Relaxed structures from a DFT study of atomic B adsorbed on Mo(110) precovered with 10.7 F per nm²

They can include metastable forms and reference structures, such as a clean host or a free molecule. Learned potentials proposed many of the starting structures, and made any amorphous part.

A slab (BF12Mo64), relaxed in rev-vdW-DF2 with the first 32 atoms held:
77
Lattice="10.9074 0 0 -3.6358 10.2836 0 0 0 22.5" pbc="T T F"
Mo 0 0 6
Mo 2.727 0 6
Mo 5.454 0 6
Mo 8.181 0 6
Mo -0.909 2.571 6
Mo 1.818 2.571 6
Mo 4.545 2.571 6
Mo 7.272 2.571 6
Mo -1.818 5.142 6
Mo 0.909 5.142 6
Mo 3.636 5.142 6
Mo 6.363 5.142 6
Mo -2.727 7.713 6
Mo 0 7.713 6
Mo 2.727 7.713 6
Mo 5.454 7.713 6
Mo 0.909 1.285 8.226
Mo 3.636 1.285 8.226
Mo 6.363 1.285 8.226
Mo 9.089 1.285 8.226
Mo 0 3.856 8.226
Mo 2.727 3.856 8.226
Mo 5.454 3.856 8.226
Mo 8.181 3.856 8.226
Mo -0.909 6.427 8.226
Mo 1.818 6.427 8.226
Mo 4.545 6.427 8.226
Mo 7.272 6.427 8.226
Mo -1.818 8.998 8.226
Mo 0.909 8.998 8.226
Mo 3.636 8.998 8.226
Mo 6.363 8.998 8.226
Mo 0.938 5.128 10.42
Mo 6.399 5.112 10.415
Mo -0.88 10.271 10.432
Mo 0.009 0.023 10.47
Mo 8.16 0.009 10.489
Mo -0.905 2.588 10.491
Mo 1.851 2.555 10.485
Mo 4.541 2.58 10.473
Mo 7.292 2.585 10.483
Mo 3.657 5.122 10.466
Mo -1.802 5.151 10.462
Mo -2.717 7.708 10.461
Mo 0.005 7.691 10.469
Mo 2.707 7.709 10.519
Mo 5.441 7.709 10.454
Mo 1.801 10.265 10.479
Mo 6.443 1.214 12.475
Mo 6.301 9.036 12.481
Mo 0.071 3.891 12.586
Mo -0.736 6.305 12.63
Mo 4.79 6.29 12.594
Mo 7.26 6.483 12.608
Mo -1.862 8.994 12.618
Mo 1.129 1.099 12.684
Mo 3.657 1.223 12.722
Mo 2.82 3.907 12.707
Mo 5.488 3.855 12.713
Mo 8.103 3.854 12.745
Mo 1.759 6.309 12.7
Mo 0.87 9.062 12.744
Mo 9.38 1.581 12.823
B 4.529 10.253 12.824
Mo 3.463 8.554 12.891
F 1.327 2.993 14.024
F 7.514 8.184 14.041
F 4.044 2.904 14.132
F 8.57 5.684 14.061
F -0.694 8.034 14.087
F 9.511 3.227 14.204
F 1.903 7.949 14.229
F -0.182 0.967 14.314
F 2.507 5.259 14.311
F 4.337 7.325 14.343
F 4.346 0.156 14.364
F 6.74 3.632 14.359

A slab (BF12Mo64), relaxed in rev-vdW-DF2 with the first 32 atoms held:
77
Lattice="10.9074 0 0 -3.6358 10.2836 0 0 0 22.5" pbc="T T F"
Mo 0 0 6
Mo 2.727 0 6
Mo 5.454 0 6
Mo 8.181 0 6
Mo -0.909 2.571 6
Mo 1.818 2.571 6
Mo 4.545 2.571 6
Mo 7.272 2.571 6
Mo -1.818 5.142 6
Mo 0.909 5.142 6
Mo 3.636 5.142 6
Mo 6.363 5.142 6
Mo -2.727 7.713 6
Mo 0 7.713 6
Mo 2.727 7.713 6
Mo 5.454 7.713 6
Mo 0.909 1.285 8.226
Mo 3.636 1.285 8.226
Mo 6.363 1.285 8.226
Mo 9.089 1.285 8.226
Mo 0 3.856 8.226
Mo 2.727 3.856 8.226
Mo 5.454 3.856 8.226
Mo 8.181 3.856 8.226
Mo -0.909 6.427 8.226
Mo 1.818 6.427 8.226
Mo 4.545 6.427 8.226
Mo 7.272 6.427 8.226
Mo -1.818 8.998 8.226
Mo 0.909 8.998 8.226
Mo 3.636 8.998 8.226
Mo 6.363 8.998 8.226
Mo 0.932 5.119 10.42
Mo 6.385 5.119 10.432
Mo -0.869 10.26 10.415
Mo -0.001 0.013 10.454
Mo 8.165 0.016 10.488
Mo -0.912 2.59 10.519
Mo 1.844 2.558 10.466
Mo 4.535 2.572 10.473
Mo 7.284 2.594 10.479
Mo -1.795 5.144 10.469
Mo 3.662 5.116 10.485
Mo -2.719 7.705 10.461
Mo -0.003 7.695 10.463
Mo 2.712 7.703 10.491
Mo 5.435 7.697 10.471
Mo 1.812 10.26 10.484
Mo 6.458 1.235 12.475
Mo 6.306 9.044 12.482
Mo 1.12 1.101 12.592
Mo -0.739 6.304 12.63
Mo 1.809 6.349 12.585
Mo 7.261 6.469 12.619
Mo -1.874 8.991 12.606
Mo 3.649 1.254 12.713
Mo 2.709 3.75 12.707
Mo 5.52 3.858 12.722
Mo 8.11 3.873 12.744
Mo 0.091 3.951 12.701
Mo 4.795 6.284 12.684
Mo 0.887 9.072 12.745
B 8.204 0.025 12.823
Mo 3.454 8.626 12.823
Mo 9.451 1.596 12.894
F 3.075 5.463 14.023
F 7.514 8.183 14.04
F 4.067 2.933 14.133
F 8.556 5.689 14.09
F -0.685 8.019 14.059
F 9.5 3.267 14.231
F 1.945 7.955 14.205
F -0.004 1.182 14.343
F 1.33 3.598 14.312
F 4.48 7.562 14.315
F 4.272 0.145 14.359
F 6.756 3.558 14.362

A slab (BF12Mo64), relaxed in rev-vdW-DF2 with the first 32 atoms held:
77
Lattice="10.9074 0 0 -3.6358 10.2836 0 0 0 22.5" pbc="T T F"
Mo 0 0 6
Mo 2.727 0 6
Mo 5.454 0 6
Mo 8.181 0 6
Mo -0.909 2.571 6
Mo 1.818 2.571 6
Mo 4.545 2.571 6
Mo 7.272 2.571 6
Mo -1.818 5.142 6
Mo 0.909 5.142 6
Mo 3.636 5.142 6
Mo 6.363 5.142 6
Mo -2.727 7.713 6
Mo 0 7.713 6
Mo 2.727 7.713 6
Mo 5.454 7.713 6
Mo 0.909 1.285 8.226
Mo 3.636 1.285 8.226
Mo 6.363 1.285 8.226
Mo 9.089 1.285 8.226
Mo 0 3.856 8.226
Mo 2.727 3.856 8.226
Mo 5.454 3.856 8.226
Mo 8.181 3.856 8.226
Mo -0.909 6.427 8.226
Mo 1.818 6.427 8.226
Mo 4.545 6.427 8.226
Mo 7.272 6.427 8.226
Mo -1.818 8.998 8.226
Mo 0.909 8.998 8.226
Mo 3.636 8.998 8.226
Mo 6.363 8.998 8.226
Mo 1.846 2.543 10.415
Mo 0.915 5.134 10.442
Mo 6.377 5.127 10.42
Mo -0.884 10.256 10.419
Mo 0.007 0.013 10.467
Mo 8.164 0.016 10.508
Mo 4.577 2.544 10.487
Mo -0.894 2.584 10.481
Mo 7.288 2.568 10.482
Mo 3.651 5.116 10.482
Mo -1.813 5.151 10.497
Mo -2.713 7.699 10.461
Mo -0.002 7.696 10.456
Mo 2.719 7.695 10.473
Mo 5.433 7.694 10.488
Mo 1.829 10.266 10.493
Mo 6.34 9.06 12.487
Mo 1.147 1.166 12.646
Mo 6.559 1.22 12.643
Mo 3.624 1.288 12.646
Mo 2.778 3.81 12.621
Mo 0.211 3.854 12.569
Mo 8.158 3.91 12.65
Mo 7.24 6.443 12.638
Mo -1.837 9.008 12.623
Mo 5.551 3.842 12.675
Mo 4.776 6.222 12.708
Mo 1.807 6.343 12.672
Mo -0.806 6.431 12.674
Mo 0.84 8.918 12.676
Mo 3.471 8.607 12.777
B 8.251 0 12.904
Mo 9.472 1.61 12.851
F 7.512 8.158 14.04
F 4.899 0.382 14.06
F 4.017 2.926 14.086
F 3.008 5.369 14.105
F 8.52 5.65 14.096
F 6.643 2.843 14.2
F 9.467 3.26 14.175
F 0.35 5.483 14.18
F 1.971 7.995 14.209
F -0.688 8.173 14.188
F 4.477 7.531 14.298
F 0.013 1.238 14.37

A slab (BF12Mo64), relaxed in rev-vdW-DF2 with the first 32 atoms held:
77
Lattice="10.9074 0 0 -3.6358 10.2836 0 0 0 22.5" pbc="T T F"
Mo 0 0 6
Mo 2.727 0 6
Mo 5.454 0 6
Mo 8.181 0 6
Mo -0.909 2.571 6
Mo 1.818 2.571 6
Mo 4.545 2.571 6
Mo 7.272 2.571 6
Mo -1.818 5.142 6
Mo 0.909 5.142 6
Mo 3.636 5.142 6
Mo 6.363 5.142 6
Mo -2.727 7.713 6
Mo 0 7.713 6
Mo 2.727 7.713 6
Mo 5.454 7.713 6
Mo 0.909 1.285 8.226
Mo 3.636 1.285 8.226
Mo 6.363 1.285 8.226
Mo 9.089 1.285 8.226
Mo 0 3.856 8.226
Mo 2.727 3.856 8.226
Mo 5.454 3.856 8.226
Mo 8.181 3.856 8.226
Mo -0.909 6.427 8.226
Mo 1.818 6.427 8.226
Mo 4.545 6.427 8.226
Mo 7.272 6.427 8.226
Mo -1.818 8.998 8.226
Mo 0.909 8.998 8.226
Mo 3.636 8.998 8.226
Mo 6.363 8.998 8.226
Mo -0.88 2.602 10.409
Mo 0.931 5.13 10.418
Mo 6.404 5.11 10.42
Mo -0.002 0.003 10.454
Mo 1.837 2.551 10.479
Mo 4.56 2.562 10.482
Mo 7.3 2.585 10.485
Mo 3.651 5.108 10.482
Mo -1.806 5.165 10.458
Mo -0.003 7.708 10.47
Mo 2.709 7.701 10.514
Mo 5.435 7.703 10.474
Mo 8.18 7.711 10.472
Mo -0.896 10.281 10.466
Mo 1.814 10.265 10.461
Mo 4.521 10.281 10.49
Mo 6.393 1.117 12.532
Mo 6.336 9.104 12.545
Mo 1.028 1.234 12.629
Mo 9.339 1.563 12.593
Mo 0.018 3.885 12.591
Mo -0.736 6.31 12.642
Mo 4.797 6.271 12.603
Mo 7.27 6.47 12.611
Mo 3.752 1.228 12.682
Mo 5.489 3.821 12.717
Mo 2.786 3.86 12.71
Mo 1.738 6.288 12.693
Mo -1.879 9.033 12.665
Mo 0.879 8.982 12.688
Mo 8.092 3.866 12.763
Mo 3.493 8.518 12.892
B 4.538 10.232 13.011
F 1.225 2.924 14.056
F 4.025 2.93 14.148
F 8.581 5.68 14.084
F -0.67 8.047 14.095
F 7.488 8.153 14.074
F 2.164 0.412 14.202
F 4.979 0.392 14.188
F 9.476 3.052 14.168
F 1.917 7.947 14.22
F 2.506 5.227 14.29
F 6.748 3.625 14.367
F 4.335 7.276 14.356

A slab (BF12Mo64), relaxed in rev-vdW-DF2 with the first 32 atoms held:
77
Lattice="10.9074 0 0 -3.6358 10.2836 0 0 0 22.5" pbc="T T F"
Mo 0 0 6
Mo 2.727 0 6
Mo 5.454 0 6
Mo 8.181 0 6
Mo -0.909 2.571 6
Mo 1.818 2.571 6
Mo 4.545 2.571 6
Mo 7.272 2.571 6
Mo -1.818 5.142 6
Mo 0.909 5.142 6
Mo 3.636 5.142 6
Mo 6.363 5.142 6
Mo -2.727 7.713 6
Mo 0 7.713 6
Mo 2.727 7.713 6
Mo 5.454 7.713 6
Mo 0.909 1.285 8.226
Mo 3.636 1.285 8.226
Mo 6.363 1.285 8.226
Mo 9.089 1.285 8.226
Mo 0 3.856 8.226
Mo 2.727 3.856 8.226
Mo 5.454 3.856 8.226
Mo 8.181 3.856 8.226
Mo -0.909 6.427 8.226
Mo 1.818 6.427 8.226
Mo 4.545 6.427 8.226
Mo 7.272 6.427 8.226
Mo -1.818 8.998 8.226
Mo 0.909 8.998 8.226
Mo 3.636 8.998 8.226
Mo 6.363 8.998 8.226
Mo 2.715 0.006 10.445
Mo -0.869 2.601 10.408
Mo 0.922 5.136 10.416
Mo 6.394 5.109 10.419
Mo 1.837 2.573 10.46
Mo 4.563 2.563 10.481
Mo 7.308 2.558 10.491
Mo 3.633 5.128 10.46
Mo 9.077 5.161 10.461
Mo -0.021 7.711 10.451
Mo 2.721 7.698 10.502
Mo 5.448 7.707 10.481
Mo 8.175 7.71 10.498
Mo -3.604 10.276 10.495
Mo 1.831 10.267 10.457
Mo 4.523 10.281 10.502
Mo 0.847 9.095 12.538
Mo 6.304 9.065 12.547
Mo 6.476 1.107 12.629
Mo 3.699 1.264 12.608
Mo 9.379 1.521 12.581
Mo 5.421 3.819 12.622
Mo -0.044 3.887 12.6
Mo 4.753 6.275 12.604
Mo -0.763 6.409 12.606
Mo 1.085 1.209 12.717
Mo 2.773 3.886 12.689
Mo 8.236 3.97 12.739
Mo 1.715 6.311 12.685
Mo 7.199 6.383 12.694
Mo -1.785 9.007 12.804
Mo 3.456 8.537 12.882
B 4.573 10.209 13.084
F 6.698 2.88 14.019
F 4.937 0.448 14.131
F 1.205 2.943 14.066
F 3.996 2.931 14.116
F 1.783 8.005 14.14
F 7.376 8.058 14.057
F 9.469 2.991 14.184
F 2.428 5.241 14.285
F 7.927 5.328 14.334
F -1.051 7.599 14.277
F 1.545 0.076 14.417
F 4.215 7.25 14.353

A slab (F12Mo64), relaxed in rev-vdW-DF2 with the first 32 atoms held:
76
Lattice="10.9074 0 0 -3.6358 10.2836 0 0 0 22.5" pbc="T T F"
Mo 0 0 6
Mo 2.727 0 6
Mo 5.454 0 6
Mo 8.181 0 6
Mo -0.909 2.571 6
Mo 1.818 2.571 6
Mo 4.545 2.571 6
Mo 7.272 2.571 6
Mo -1.818 5.142 6
Mo 0.909 5.142 6
Mo 3.636 5.142 6
Mo 6.363 5.142 6
Mo -2.727 7.713 6
Mo 0 7.713 6
Mo 2.727 7.713 6
Mo 5.454 7.713 6
Mo 0.909 1.285 8.226
Mo 3.636 1.285 8.226
Mo 6.363 1.285 8.226
Mo 9.089 1.285 8.226
Mo 0 3.856 8.226
Mo 2.727 3.856 8.226
Mo 5.454 3.856 8.226
Mo 8.181 3.856 8.226
Mo -0.909 6.427 8.226
Mo 1.818 6.427 8.226
Mo 4.545 6.427 8.226
Mo 7.272 6.427 8.226
Mo -1.818 8.998 8.226
Mo 0.909 8.998 8.226
Mo 3.636 8.998 8.226
Mo 6.363 8.998 8.226
Mo 0.927 5.125 10.428
Mo 6.383 5.122 10.418
Mo 5.447 7.699 10.444
Mo -0.893 10.279 10.416
Mo 4.551 10.277 10.406
Mo 1.817 2.55 10.492
Mo 4.545 2.569 10.496
Mo 7.271 2.569 10.485
Mo 9.997 2.567 10.497
Mo -1.807 5.141 10.47
Mo 3.637 5.127 10.483
Mo -2.707 7.706 10.481
Mo 0.015 7.697 10.469
Mo 2.735 7.712 10.498
Mo -3.628 10.272 10.491
Mo 1.832 10.277 10.484
Mo 6.528 1.104 12.595
Mo -0.001 3.857 12.626
Mo 4.777 6.343 12.623
Mo 7.285 6.443 12.603
Mo -1.727 8.997 12.63
Mo 0.882 9.027 12.627
Mo 6.341 9.074 12.575
Mo 1.129 1.134 12.662
Mo 3.642 1.258 12.662
Mo 9.034 1.282 12.663
Mo 8.133 3.804 12.693
Mo 2.782 3.924 12.694
Mo 5.464 3.927 12.706
Mo -0.699 6.281 12.662
Mo 1.795 6.362 12.685
Mo 3.747 8.92 12.689
F 2.108 8.073 14.044
F 7.586 8.134 14.015
F 10.334 0.425 14.1
F 4.941 0.457 14.132
F 1.196 2.885 14.08
F 4.033 2.928 14.093
F 9.461 2.952 14.099
F 8.574 5.642 14.071
F 4.562 7.686 14.247
F -0.641 8.019 14.153
F 6.745 3.592 14.307
F 2.529 5.297 14.309
